Relaxed structures from a DFT study of interstitial W in In4AsP3 (P-43m)

They can include metastable forms and reference structures, such as a clean host or a free molecule. Learned potentials proposed many of the starting structures, and made any amorphous part.

A periodic cell (As12In48P36W, charge +1, atomic moments summing to 3.6 μB), relaxed in r2SCAN+rVV10:
97
Lattice="5.9341 11.8683 5.9341 5.9341 5.9341 -11.8683 -5.9341 11.8683 -5.9341" pbc="T T T"
In 1.376 19.331 -16.277
P 2.968 11.872 -14.832
In 4.427 13.37 -13.371
In 1.48 16.266 -13.352
In 4.426 25.276 -13.359
In 4.412 19.337 -13.238
P 2.961 8.911 -11.863
As 0.001 11.881 -11.868
As 5.939 11.873 -11.851
P 2.983 14.841 -11.866
As 0.008 17.822 -11.873
As 5.92 23.738 -11.869
As 5.948 17.797 -11.843
P 2.94 20.804 -11.823
In 4.405 10.378 -10.362
In 1.511 13.385 -10.371
In 7.432 13.405 -10.359
In -1.505 16.311 -10.373
In 7.435 25.238 -10.359
In 4.422 16.302 -10.346
In 1.498 19.312 -10.336
In 7.444 19.324 -10.343
In 4.428 22.251 -10.334
P 2.958 5.945 -8.891
P -0.009 8.914 -8.899
P 5.897 8.935 -8.87
P 2.962 11.891 -8.892
P 8.879 11.91 -8.873
P 0.018 14.859 -8.919
P 5.935 14.851 -8.892
P 2.965 17.806 -8.891
P 8.899 17.807 -8.893
P 5.934 20.778 -8.893
P 2.963 23.753 -8.89
P 5.928 26.706 -8.912
In 1.526 10.35 -7.462
In -1.506 13.382 -7.54
In 4.404 7.449 -7.428
In 7.442 10.371 -7.437
In 4.442 13.383 -7.443
In 1.506 16.302 -7.436
In 7.44 16.311 -7.432
In 4.428 19.317 -7.439
In 10.347 19.322 -7.439
In 1.51 22.243 -7.436
In 7.439 22.241 -7.438
In 4.423 25.257 -7.435
P -2.971 14.828 -5.962
P 2.968 2.979 -5.93
As -0.003 5.938 -5.927
P 2.96 8.917 -5.916
As -0.018 11.893 -5.912
As 5.937 11.875 -5.929
P 8.891 14.848 -5.922
P 2.989 14.855 -5.948
As 0.012 17.829 -5.943
As 5.935 17.816 -5.93
As 11.847 17.794 -5.943
P 2.968 20.775 -5.938
In 1.51 7.437 -4.426
In -1.507 10.267 -4.428
In 4.443 10.364 -4.425
In 1.609 13.382 -4.424
In 7.437 13.385 -4.419
In 4.44 16.308 -4.425
In 10.343 16.306 -4.417
In -1.52 16.427 -4.412
In 1.511 19.333 -4.421
In 7.439 19.32 -4.423
In 4.43 22.233 -4.445
W -1.61 13.504 -4.307
P 2.984 5.947 -2.966
P 5.937 8.911 -2.954
P -2.96 11.849 -2.97
P 0.037 14.834 -2.958
P 5.933 14.843 -2.961
P 2.971 17.812 -2.978
P -0.001 20.782 -2.961
P 2.956 23.723 -2.987
P 0.019 8.886 -2.947
P 2.991 11.857 -2.948
In 1.478 4.464 -1.543
In 4.42 7.467 -1.503
In 1.506 10.373 -1.505
In 4.439 13.386 -1.497
In 1.549 16.334 -1.472
In 7.436 16.304 -1.501
In 4.432 19.307 -1.512
In 1.507 22.239 -1.506
P 2.962 8.917 0.007
As 5.936 11.871 0.006
P 2.972 14.831 0.011
P 2.951 20.753 -0.017
In 4.425 10.375 1.513
In 7.439 13.387 1.5
In 4.426 16.302 1.512
P 5.929 14.83 2.969

A periodic cell (As12In48P36W, charge +3, atomic moments summing to 2.2 μB), relaxed in r2SCAN+rVV10:
97
Lattice="5.9341 11.8683 5.9341 5.9341 5.9341 -11.8683 -5.9341 11.8683 -5.9341" pbc="T T T"
In 1.269 19.272 -16.214
In 4.42 13.347 -13.367
In 4.428 25.307 -13.358
In 1.434 16.223 -13.297
In 4.384 19.34 -13.252
P 2.948 8.922 -11.858
As 0.002 11.889 -11.877
P 3.001 14.844 -11.865
As 0.003 17.841 -11.863
As 5.89 23.73 -11.88
As 5.916 11.888 -11.797
P 2.934 20.812 -11.838
In 1.512 13.378 -10.38
In -1.512 16.302 -10.375
In 7.428 25.21 -10.364
In 4.364 10.379 -10.34
In 4.425 16.326 -10.348
In 1.508 19.32 -10.33
In 7.427 19.322 -10.341
In 4.424 22.24 -10.324
P 2.954 5.957 -8.89
P -0.026 8.926 -8.87
P 2.929 11.897 -8.858
P 8.865 11.94 -8.863
P 0.033 14.869 -8.927
P 5.941 14.878 -8.904
P 2.973 17.822 -8.894
P 8.888 17.816 -8.899
P 0.016 20.792 -8.893
P 5.929 20.777 -8.892
P 8.897 23.731 -8.9
P 2.968 23.758 -8.895
P 5.937 26.715 -8.935
P 5.875 8.958 -8.844
In -1.453 13.344 -7.59
In 4.464 13.389 -7.468
In 4.384 7.449 -7.417
In 1.534 10.317 -7.423
In 7.438 10.391 -7.428
In 1.52 16.313 -7.447
In 7.438 16.327 -7.422
In 4.429 19.323 -7.429
In 10.318 19.338 -7.444
In 7.429 22.239 -7.44
In 1.522 22.251 -7.429
In 4.428 25.26 -7.444
P 3.027 14.882 -5.983
As 11.824 17.792 -5.973
As 0.03 17.867 -5.98
P 2.975 2.985 -5.941
P 2.96 8.907 -5.873
As 5.937 11.894 -5.936
P -2.915 14.805 -5.908
P 8.888 14.858 -5.92
As 5.941 17.84 -5.919
P 2.976 20.784 -5.932
As -0.061 11.934 -5.798
In 1.504 7.402 -4.416
In -1.533 10.145 -4.424
In 4.468 10.373 -4.427
In 1.729 13.406 -4.431
In 7.445 13.387 -4.42
W -1.653 13.513 -4.406
In 4.466 16.311 -4.427
In 10.328 16.315 -4.416
In -1.449 16.543 -4.359
In 7.435 19.34 -4.407
In 1.514 19.354 -4.42
In 4.441 22.239 -4.449
P -2.933 11.866 -3.056
P -0.003 14.797 -3.075
P 0.004 2.96 -2.952
P 5.943 14.845 -2.965
P 2.947 17.783 -3
P -0.003 20.795 -2.969
P 2.96 23.728 -2.99
P 2.989 5.926 -2.942
P 0.031 8.86 -2.928
P 3.018 11.852 -2.936
In 1.418 4.51 -1.528
In 4.414 7.498 -1.518
In 1.508 10.38 -1.51
In 4.472 13.385 -1.493
In 7.442 16.302 -1.508
In 4.424 19.27 -1.524
In 1.509 22.242 -1.517
In 1.576 16.349 -1.42
P 2.971 8.94 -0.001
As 0.005 11.879 -0.007
As 5.953 11.879 0.018
P 2.978 14.808 0.012
As 5.931 17.794 0
P 2.925 20.717 -0.048
In 1.508 7.511 1.503
In 4.427 10.395 1.514
In 7.454 13.403 1.497
In 4.43 16.301 1.515

A periodic cell (As12In48P36W, charge +5, atomic moments summing to 0.8 μB), relaxed in r2SCAN+rVV10:
97
Lattice="5.9341 11.8683 5.9341 5.9341 5.9341 -11.8683 -5.9341 11.8683 -5.9341" pbc="T T T"
In 1.177 19.335 -16.282
In 4.406 13.336 -13.373
In 4.426 25.307 -13.357
In 1.369 16.15 -13.254
In 4.443 19.367 -13.131
P 2.94 8.926 -11.856
As -0.01 11.886 -11.879
P 3.002 14.834 -11.859
As 0.011 17.857 -11.868
As 5.881 23.723 -11.883
As 5.937 11.883 -11.807
As 5.959 17.771 -11.832
P 2.919 20.823 -11.816
In 4.361 10.387 -10.36
In 1.488 13.375 -10.385
In -1.513 16.307 -10.395
In 7.427 25.198 -10.357
In 4.415 16.302 -10.318
In 1.514 19.306 -10.307
In 7.424 19.324 -10.315
In 4.427 22.241 -10.304
P 2.942 5.957 -8.887
P 2.945 11.927 -8.874
P 0.029 14.887 -8.917
P 5.946 14.859 -8.896
P 2.974 17.811 -8.879
P 8.888 17.812 -8.897
P 0.017 20.768 -8.877
P 5.92 20.772 -8.882
P 8.89 23.718 -8.899
P 2.963 23.754 -8.895
P 5.92 26.7 -8.95
P 5.853 8.98 -8.829
P 8.855 11.924 -8.846
In -1.465 13.332 -7.651
In 1.605 10.253 -7.542
In 4.368 7.443 -7.421
In 7.423 10.396 -7.408
In 4.479 13.387 -7.444
In 1.53 16.31 -7.43
In 7.441 16.32 -7.426
In 4.425 19.319 -7.419
In 10.298 19.336 -7.436
In 1.522 22.245 -7.434
In 7.417 22.235 -7.436
In 4.413 25.249 -7.442
P 3.046 14.895 -5.968
As 0.029 17.838 -5.956
As 11.792 17.764 -5.976
P 2.976 2.988 -5.945
P 2.948 8.921 -5.874
As 5.932 11.888 -5.911
P 8.877 14.845 -5.924
As 5.945 17.833 -5.931
P 2.96 20.773 -5.934
As -0.019 11.988 -5.797
P -2.904 14.737 -5.818
In -1.481 10.133 -4.476
In 4.425 22.234 -4.467
In 1.486 7.414 -4.43
In 4.481 10.35 -4.413
W -1.628 13.353 -4.435
In 1.826 13.383 -4.407
In 7.444 13.385 -4.412
In 4.497 16.317 -4.417
In 10.295 16.302 -4.409
In -1.488 16.534 -4.362
In 7.434 19.326 -4.422
In 1.501 19.36 -4.413
P -2.916 11.973 -3.059
P -0.099 14.662 -3.129
P 3.011 5.955 -2.965
P 5.949 14.843 -2.957
P 2.967 17.804 -3.014
P -0.011 20.792 -2.964
P 5.892 20.786 -2.958
P 2.938 23.715 -2.994
P 0.021 8.876 -2.92
P 3.051 11.823 -2.9
In 1.349 4.585 -1.665
In 4.421 7.492 -1.487
In 1.523 10.367 -1.496
In 4.498 13.384 -1.48
In 7.438 16.303 -1.505
In 4.433 19.279 -1.511
In 1.493 22.237 -1.516
In 1.671 16.435 -1.361
P 2.977 8.933 0.016
As 5.961 11.864 0.02
P 2.971 14.784 0.01
As 5.921 17.786 0.006
P 2.918 20.73 -0.037
In 1.517 7.505 1.51
In 4.43 10.401 1.521
In 7.456 13.401 1.475
In 4.415 16.292 1.511
P 5.923 14.798 2.966

A periodic cell (As6In24P18W, charge +2, atomic moments summing to 1.6 μB), relaxed in r2SCAN+rVV10:
49
Lattice="-5.9341 -5.9341 5.9341 -5.9341 5.9341 5.9341 -5.9341 0 -11.8683" pbc="T T T"
P -8.836 -0.036 -8.799
In -7.381 1.504 -7.401
In -10.372 4.342 -7.355
P -8.973 -2.987 -5.919
As -5.939 -0.047 -5.853
P -8.891 2.885 -5.899
As -11.879 5.86 -5.884
In -10.361 -4.488 -4.39
In -7.495 -1.569 -4.422
In -13.316 -1.495 -4.41
In -10.378 1.447 -4.423
In -4.409 1.469 -4.396
In -13.299 4.405 -4.264
P -11.844 -2.986 -2.954
P -8.931 -0.06 -2.971
P -5.999 -2.954 -2.872
P -14.855 -0.113 -2.928
P -2.995 -0.006 -2.874
P -11.842 2.854 -2.879
In -7.41 1.453 -1.644
In -10.376 -1.518 -1.473
In -13.473 1.469 -1.483
In -10.421 4.398 -1.455
In -4.478 -1.491 -1.408
P -8.945 -3.081 -0.063
As -11.94 -0.035 0.003
P -8.803 2.801 0.085
As -6.011 0.095 0.158
In -7.413 -1.79 1.432
In -4.1 1.464 1.45
In -13.395 -1.568 1.516
In -10.584 1.483 1.579
In -7.444 4.532 1.593
W -7.638 1.584 1.875
P -8.907 -0.215 2.771
P -5.758 2.862 2.777
P -11.82 -2.965 2.96
P -5.882 -3.025 3.002
P -14.852 -0.112 2.992
In -7.365 -4.475 4.436
In -13.418 1.411 4.409
In -10.375 -1.548 4.508
In -4.493 -1.462 4.47
In -7.631 1.77 4.58
P -8.761 -2.941 5.868
As -6.04 0.098 5.889
As -11.864 0.003 5.953
P -8.998 3.086 6.163
In -10.342 1.419 7.529

A periodic cell (As12In48P36W, charge +2, atomic moments summing to 1.6 μB), relaxed in r2SCAN+rVV10:
97
Lattice="5.9341 11.8683 5.9341 5.9341 5.9341 -11.8683 -5.9341 11.8683 -5.9341" pbc="T T T"
P 0.003 14.869 -14.791
P 2.969 17.865 -14.776
In 1.527 16.322 -13.34
In 4.397 25.252 -13.337
P 3.088 8.944 -11.985
As 0.021 11.934 -11.912
P 2.983 14.836 -11.861
P 2.995 20.794 -11.853
As 0.017 17.822 -11.842
In 4.472 10.359 -10.376
In -1.51 16.321 -10.363
In 4.461 16.28 -10.377
In 1.542 19.322 -10.364
In 4.461 22.233 -10.36
In 1.524 13.395 -10.348
In 7.412 25.239 -10.261
P 3.036 5.919 -8.884
P 5.954 8.913 -8.894
P 2.937 11.798 -8.942
P -2.979 11.931 -8.86
P 5.94 14.833 -8.882
P -0.004 14.851 -8.912
P 2.982 17.776 -8.925
P 8.89 17.805 -8.875
P 0.038 20.753 -8.872
P 5.99 20.781 -8.924
P 3.014 23.701 -8.85
In 4.492 19.268 -7.561
In 4.441 13.279 -7.514
In 1.523 16.291 -7.459
In 4.469 7.456 -7.429
In 1.517 10.357 -7.379
In 7.463 10.362 -7.434
In -1.49 13.428 -7.413
In 7.426 16.297 -7.402
In 7.457 22.243 -7.443
In 1.474 22.262 -7.411
In 4.395 25.316 -7.432
P 2.938 14.709 -6.052
P 2.936 3.046 -5.958
As -0.034 17.781 -5.983
P 2.985 8.882 -5.916
As -0.031 11.859 -5.924
As 5.951 11.856 -5.931
P 8.892 14.843 -5.884
P -2.961 14.856 -5.914
P 3.102 20.654 -5.852
As 5.89 17.862 -5.812
P -3.081 9.049 -5.732
In 4.458 16.012 -4.548
In 7.734 19.298 -4.538
In 1.475 7.446 -4.437
In 4.454 10.358 -4.415
In 1.515 13.344 -4.425
In 7.474 13.318 -4.401
In -4.416 13.389 -4.417
In -1.502 16.298 -4.403
In 10.409 16.294 -4.432
In 1.308 19.283 -4.384
In 4.472 22.437 -4.383
In -1.489 10.43 -4.308
W 4.258 19.479 -4.037
P 3.004 17.611 -3.204
P 6.127 20.74 -3.194
P 0.045 3.026 -3.003
P -2.943 5.941 -2.951
P 2.948 5.948 -2.986
P 2.988 11.857 -2.962
P 0.046 14.854 -2.97
P -2.95 17.812 -2.951
P 0.017 8.909 -2.943
P 5.98 14.783 -2.95
P -0.025 20.803 -2.902
In 1.523 4.456 -1.487
In -1.491 7.449 -1.493
In 4.395 7.451 -1.531
In 1.524 10.366 -1.493
In 4.45 13.346 -1.502
In -1.471 13.416 -1.481
In 1.521 16.295 -1.46
In 7.386 16.378 -1.533
In 1.506 22.271 -1.478
In 4.22 19.55 -1.333
As 5.847 17.915 -0.075
As -0.005 0.045 -0.003
As 0.025 5.964 0.018
P 2.982 8.907 0.009
As 0.022 11.878 0.003
P 3.021 14.842 -0.002
As 0.025 17.84 0.015
As 5.949 11.87 0.072
In 1.534 7.458 1.525
In 4.399 10.359 1.535
In 1.547 13.373 1.487
In 7.474 13.44 1.495
In 4.453 16.346 1.491
In 4.5 13.39 4.337

A periodic cell (As12In48P36W, charge +2, atomic moments summing to 1.7 μB), relaxed in r2SCAN+rVV10:
97
Lattice="5.9341 11.8683 5.9341 5.9341 5.9341 -11.8683 -5.9341 11.8683 -5.9341" pbc="T T T"
In 1.501 19.319 -16.281
P -0.006 14.863 -14.855
In 1.511 16.315 -13.374
In 4.369 25.278 -13.377
P 2.993 14.857 -11.859
As 0.005 17.817 -11.87
P 2.969 20.807 -11.89
As 5.9 23.799 -11.851
As 5.936 11.918 -11.841
In 4.445 10.334 -10.403
In 1.472 13.418 -10.404
In -1.499 16.326 -10.356
In 1.502 19.348 -10.394
In 4.471 22.199 -10.379
In 7.44 13.41 -10.311
In 4.441 16.31 -10.319
P 2.806 11.724 -9.012
P 2.996 5.971 -8.89
P 5.948 8.939 -8.889
P -2.958 11.884 -8.9
P 0.01 14.857 -8.893
P 2.96 17.839 -8.933
P 5.97 20.751 -8.9
P 5.854 14.768 -8.742
P 3.094 23.599 -8.748
In 7.717 16.645 -7.713
In 4.204 13.188 -7.618
In 7.468 10.424 -7.468
In 1.531 16.336 -7.464
In 4.429 19.286 -7.465
In 7.464 22.252 -7.463
In 4.454 7.479 -7.432
In 1.432 10.287 -7.417
In -1.503 13.395 -7.443
In 1.508 22.154 -7.385
In 4.478 25.29 -7.407
W 6.235 15.054 -6.24
As 6 12.068 -5.998
P 3.101 14.883 -5.992
As 0.004 17.817 -5.95
P 8.89 20.756 -5.957
P 2.975 2.997 -5.944
As 0.034 5.958 -5.942
P -2.956 8.944 -5.925
P 3.017 8.957 -5.928
As 0.027 11.907 -5.938
P -2.976 14.835 -5.934
P 8.744 14.772 -5.858
As 5.894 17.713 -5.891
As 11.852 17.801 -5.923
P 2.996 20.721 -5.899
As 5.943 23.725 -5.943
In 4.472 10.478 -4.465
In 1.568 13.416 -4.459
In -1.495 16.293 -4.455
In 1.549 7.48 -4.433
In -1.486 10.404 -4.422
In 10.311 16.306 -4.432
In 1.457 19.331 -4.414
In 7.462 19.289 -4.423
In 4.422 22.244 -4.425
In 4.276 16.434 -4.283
In 7.624 13.183 -4.215
P 6.001 14.889 -3.119
P 0.057 3.044 -2.974
P -2.955 5.97 -2.97
P 2.985 5.967 -2.966
P 0.021 8.924 -2.984
P 5.935 8.952 -3.005
P -2.966 11.879 -2.967
P 2.984 11.904 -2.978
P 0.016 14.833 -2.994
P -2.934 17.82 -2.999
P 5.902 20.728 -2.999
P 2.857 17.872 -2.855
P -0.025 20.81 -2.948
In 4.466 13.432 -1.591
In 1.54 4.493 -1.478
In -1.488 7.475 -1.515
In 4.432 7.479 -1.527
In 1.52 10.388 -1.526
In -1.51 13.383 -1.521
In 1.428 16.301 -1.469
In 7.465 16.332 -1.533
In 4.428 19.337 -1.465
In 1.513 22.261 -1.504
As 5.99 11.94 -0.058
P 3.025 14.907 -0.058
P 2.958 8.921 0.005
As 0.007 11.871 0.002
In 4.519 10.364 1.392
In 1.512 13.474 1.385
In 7.474 13.411 1.515
In 4.452 16.349 1.507
In 1.52 19.345 1.508
P 3.184 12.083 2.758
In 4.537 13.479 4.448

A periodic cell (As12In48P36W, charge +2, atomic moments summing to 1.6 μB), relaxed in r2SCAN+rVV10:
97
Lattice="5.9341 11.8683 5.9341 5.9341 5.9341 -11.8683 -5.9341 11.8683 -5.9341" pbc="T T T"
In 1.491 16.334 -13.408
P 2.971 14.895 -11.902
P 2.957 20.77 -11.904
As 0.032 17.821 -11.846
In 4.616 10.335 -10.416
In 1.451 13.522 -10.427
In -1.531 16.335 -10.386
In 4.413 16.345 -10.364
In 4.393 22.261 -10.428
In 1.536 19.333 -10.344
W 1.67 9.99 -10.215
P 2.834 11.803 -9.044
P 5.889 20.79 -8.98
P 5.958 8.859 -8.904
P -3.099 12.01 -8.88
P 5.898 14.841 -8.925
P -0.026 14.895 -8.907
P 8.84 17.808 -8.925
P 3.009 17.854 -8.867
P 2.949 23.738 -8.927
P 5.967 26.668 -8.902
P 3.084 5.752 -8.786
In 7.403 22.376 -7.741
In 7.455 10.362 -7.472
In -1.523 13.42 -7.469
In 1.511 16.344 -7.463
In 10.321 19.267 -7.461
In 1.447 22.259 -7.486
In 4.422 25.223 -7.454
In 4.447 7.425 -7.428
In 4.452 13.376 -7.429
In 7.399 16.311 -7.428
In 4.478 19.366 -7.398
In 1.458 10.332 -7.267
P 8.851 21.021 -6.148
As 5.917 11.826 -5.959
P 2.955 14.84 -5.983
P 8.874 14.823 -5.97
P -2.985 14.854 -5.952
As -0.022 17.811 -5.956
P 2.893 20.787 -5.988
P 2.97 8.86 -5.92
As -0.03 11.94 -5.922
As 11.824 17.804 -5.916
As 6.013 17.891 -5.865
As 5.975 23.649 -5.896
P 2.975 26.669 -5.91
In -1.518 10.367 -4.454
In -4.405 13.36 -4.461
In 7.42 13.377 -4.455
In 10.384 16.195 -4.451
In -1.525 16.312 -4.451
In 4.449 16.31 -4.481
In 1.463 19.33 -4.453
In 4.129 22.372 -4.469
In 1.48 7.427 -4.414
In 4.401 10.363 -4.423
In 1.509 13.423 -4.423
In 7.647 19.153 -4.221
P -2.94 6.077 -3.102
P 2.948 5.939 -2.972
P -0.01 8.921 -2.994
P 5.907 8.902 -2.991
P -2.962 11.873 -2.995
P 2.943 11.881 -2.994
P 5.906 14.824 -3.003
P -0.017 14.865 -2.988
P 2.951 17.806 -3.039
P -0.031 20.795 -2.997
P 5.731 21.018 -3.032
In 4.415 19.266 -1.559
In 1.491 4.432 -1.528
In -1.525 7.487 -1.531
In 4.408 7.454 -1.517
In 1.491 10.378 -1.533
In -1.506 13.387 -1.535
In 4.392 13.387 -1.535
In 7.42 16.194 -1.487
In 1.491 16.326 -1.539
In -1.527 19.319 -1.55
In 1.453 22.265 -1.543
P 2.992 20.827 -0.108
As 0.024 6.007 -0.04
P 2.956 8.933 -0.027
As -0.012 11.877 -0.028
As 5.901 11.902 -0.023
P 2.945 14.862 -0.037
As -0.012 17.835 -0.041
As 5.956 17.805 -0.05
In 4.397 16.332 1.449
In 1.511 19.391 1.385
In 1.524 7.489 1.499
In 4.403 10.393 1.482
In 1.49 13.399 1.457
In 7.328 13.456 1.5
P 2.949 5.945 2.936
P 5.837 14.892 2.983

A periodic cell (As6In24P18W), relaxed in r2SCAN+rVV10:
49
Lattice="-5.9341 -5.9341 5.9341 -5.9341 5.9341 5.9341 -5.9341 0 -11.8683" pbc="T T T"
In -10.319 -1.591 -7.354
In -7.481 1.374 -7.425
P -8.703 -3.193 -6.117
P -8.93 2.91 -6.047
As -11.852 -0.044 -5.901
As -11.831 -5.797 -5.845
As -6.043 -0.1 -5.818
In -10.372 1.566 -4.477
In -4.436 1.382 -4.383
In -10.453 -4.183 -4.205
In -7.713 -1.443 -4.134
P -11.805 3.075 -3.078
P -5.851 2.901 -2.956
P -2.95 -0.073 -2.943
P -12.046 -2.863 -2.821
P -9.056 0.184 -2.803
In -13.297 1.462 -1.851
In -4.496 -1.587 -1.559
In -16.305 -1.403 -1.465
In -7.373 1.552 -1.477
In -10.371 4.509 -1.503
In -7.735 -4.086 -1.406
In -10.519 -1.377 -1.364
P -8.784 3.075 -0.073
As -5.941 -0.049 0.007
P -9.071 -2.799 0.233
As -12.034 0.22 0.159
In -13.319 -1.777 1.431
In -1.52 -1.459 1.435
In -9.998 1.441 1.406
In -4.431 1.491 1.525
In -7.359 4.486 1.496
In -7.34 -1.541 1.628
W -13.672 1.796 1.843
P -14.686 -0.183 2.785
P -11.636 2.723 2.768
P -5.875 -3.041 3.014
P -3.005 -0.074 2.96
P -8.772 -0.038 3.037
P -5.892 3.012 2.978
In -7.475 -4.448 4.432
In -10.437 -1.406 4.415
In -7.369 1.537 4.447
As -11.995 0.16 5.835
P -8.987 -2.976 5.876
P -8.889 2.97 5.899
In -7.527 -1.561 7.37
In -10.376 1.507 7.363
P -8.953 -0.048 8.774

A periodic cell (As6In24P18W), relaxed in r2SCAN+rVV10:
49
Lattice="-5.9341 -5.9341 5.9341 -5.9341 5.9341 5.9341 -5.9341 0 -11.8683" pbc="T T T"
P -8.83 0.099 -8.925
In -7.273 1.701 -7.583
In -10.262 -1.42 -7.428
As -5.982 0.031 -5.985
P -8.789 3.06 -6.04
As -11.782 -5.875 -5.908
P -8.874 -2.888 -5.883
In -10.287 1.689 -4.651
In -10.386 -4.249 -4.347
In -7.562 -1.347 -4.325
In -4.473 1.381 -4.34
W -11.83 0.052 -3.079
P -5.958 -2.946 -3.042
P -14.762 0.04 -2.995
P -6.007 2.942 -3.014
P -11.868 2.97 -3.048
P -2.949 -0.075 -2.91
P -11.63 -2.524 -2.842
P -9.301 -0.144 -2.778
In -7.634 1.485 -1.592
In -10.37 4.458 -1.569
In -4.453 -1.56 -1.503
In -13.405 1.643 -1.426
In -9.814 -2 -1.074
As -11.604 -0.171 -0.32
As -5.999 0.022 -0.091
P -8.919 3.033 -0.033
P -8.468 -3.404 0.411
In -13.264 -1.383 1.376
In -10.415 1.51 1.359
In -1.495 -1.456 1.462
In -4.473 1.48 1.472
In -7.428 4.456 1.465
In -7.323 -1.46 1.597
P -14.806 0.041 2.9
P -8.942 0.022 2.9
P -5.922 2.997 2.936
P -5.815 -2.926 3.019
In -10.341 -1.573 4.347
In -7.352 -4.464 4.373
In -13.218 1.388 4.371
In -7.487 1.559 4.36
P -8.91 -3.074 5.842
As -11.733 -0.063 5.927
As -5.966 0.056 5.862
P -8.888 2.99 5.928
In -7.571 -1.528 7.244
In -10.305 1.536 7.441
In -10.33 -1.45 10.313

A periodic cell (As6In24P18W), relaxed in r2SCAN+rVV10:
49
Lattice="-5.9341 -5.9341 5.9341 -5.9341 5.9341 5.9341 -5.9341 0 -11.8683" pbc="T T T"
In -7.572 1.387 -7.41
P -8.858 -2.954 -5.916
As -11.812 0.03 -5.919
As -5.955 0.01 -5.897
P -8.905 2.966 -5.907
In -10.344 -4.531 -4.565
In -7.585 -1.362 -4.291
In -10.314 1.492 -4.29
P -12.249 -3.355 -3.341
P -3.002 0.05 -3.076
P -6.017 -2.894 -2.957
P -14.791 0.012 -2.968
P -11.877 3.018 -2.979
P -9.137 -0.107 -2.601
In -10.799 -1.92 -1.974
In -4.42 -1.469 -1.568
In -7.259 1.716 -1.6
In -7.547 -4.291 -1.469
In -13.278 1.51 -1.483
In -10.358 4.438 -1.501
P -9.042 -2.609 -0.199
As -11.643 -0.145 -0.225
As -5.919 0.027 -0.029
W -8.854 0.131 -0.05
P -8.864 2.964 -0.009
In -10.294 -4.287 1.336
In -13.332 -1.387 1.393
In -1.523 -1.49 1.487
In -4.423 1.544 1.461
In -10.482 1.661 1.547
In -7.417 4.459 1.463
In -7.273 -1.547 1.586
P -11.813 -2.863 2.81
P -8.806 0.062 2.843
P -3.066 -0.056 2.934
P -5.922 2.982 2.907
P -5.896 -3.088 2.977
P -14.824 0.03 2.952
In -10.35 -1.385 4.289
In -7.503 -4.456 4.401
In -4.453 -1.563 4.436
In -7.391 1.53 4.395
In -4.397 4.383 4.368
P -8.98 -2.918 5.811
As -5.956 5.865 5.823
As -11.888 0.064 5.855
P -8.89 2.989 5.877
In -7.525 -1.476 7.307
In -10.306 1.476 7.381

A periodic cell (As6In24P18W, charge +2), relaxed in r2SCAN+rVV10:
49
Lattice="-5.9341 -5.9341 5.9341 -5.9341 5.9341 5.9341 -5.9341 0 -11.8683" pbc="T T T"
As -5.954 -0.023 -11.823
P -8.777 -0.183 -8.843
In -10.309 -1.652 -7.463
In -7.382 1.407 -7.427
In -10.445 4.295 -7.292
As -11.766 -0.054 -6.011
P -8.911 2.83 -5.963
P -8.86 -3.066 -5.928
As -5.897 -0.108 -5.935
In -13.147 -1.616 -4.482
In -10.297 -4.504 -4.409
In -7.41 -1.594 -4.404
In -10.269 1.355 -4.398
P -11.868 2.839 -3.088
P -6.029 2.942 -3.108
P -11.79 -3.069 -2.942
P -8.79 -0.065 -2.91
P -3.114 0.121 -2.893
In -10.452 4.365 -1.647
In -10.251 -1.598 -1.52
In -4.455 -1.528 -1.487
In -13.256 1.492 -1.466
In -7.341 1.501 -1.456
P -9.008 2.934 -0.162
P -8.799 -3.06 0.005
As -11.838 -0.128 -0.041
As -5.792 0.065 0.083
In -10.413 -4.412 1.444
In -13.457 -1.553 1.408
In -7.34 -1.523 1.444
In -10.386 1.515 1.39
In -7.894 4.524 1.437
In -4.185 1.448 1.694
P -6.135 3.263 2.732
P -8.783 0.111 2.757
P -5.931 -3.038 2.952
P -14.808 -0.086 2.961
P -11.831 2.872 2.995
In -10.355 -1.419 3.951
In -7.322 1.491 4.337
In -13.325 1.379 4.427
In -7.456 -4.423 4.48
P -9.03 -2.657 5.706
P -8.878 2.881 5.836
As -11.74 -0.369 6.009
In -10.426 1.489 7.315
In -7.45 4.293 7.372
W -10.104 -1.73 7.642
P -8.899 -0.097 8.869

A periodic cell (As6In24P18W, charge +2, atomic moments summing to 2.9 μB), relaxed in r2SCAN+rVV10:
49
Lattice="-5.9341 -5.9341 5.9341 -5.9341 5.9341 5.9341 -5.9341 0 -11.8683" pbc="T T T"
P -8.828 -0.082 -8.895
In -10.306 -1.576 -7.466
In -7.406 1.467 -7.455
In -10.298 4.389 -7.332
P -8.885 -3.034 -5.951
As -5.924 -0.068 -5.965
P -8.871 2.882 -5.935
In -7.417 -1.569 -4.451
In -4.436 1.462 -4.482
In -10.308 -4.495 -4.437
In -13.186 -1.538 -4.405
In -10.325 1.425 -4.428
P -11.8 -3.048 -2.966
P -8.858 -0.062 -2.985
P -2.985 0.009 -2.976
P -11.86 2.888 -3.029
P -5.945 2.909 -3.034
In -4.434 -1.548 -1.58
In -10.389 4.377 -1.569
In -10.288 -1.574 -1.531
In -13.289 1.491 -1.466
In -7.43 1.483 -1.543
As -5.94 -0.064 -0.07
P -8.94 2.91 -0.082
P -8.865 -3.041 -0.011
As -11.837 -0.105 -0.038
In -10.368 1.464 1.444
In -7.601 4.412 1.436
In -13.374 -1.552 1.477
In -7.433 -1.542 1.456
In -4.393 1.266 1.497
P -5.955 2.946 2.826
P -5.929 -2.958 2.942
P -8.851 0.011 2.89
P -11.849 2.894 2.931
P -14.813 -0.073 2.953
In -10.355 -1.524 4.227
In -7.377 -4.467 4.365
In -13.364 1.456 4.388
In -7.456 1.464 4.445
P -8.961 -2.965 5.892
As -11.799 -0.108 5.943
As -5.876 -0.035 5.868
P -8.886 2.979 5.871
As -5.926 5.908 5.927
In -10.36 1.596 7.388
In -7.412 4.364 7.41
W -10.208 -1.696 7.565
P -8.893 0.004 8.823
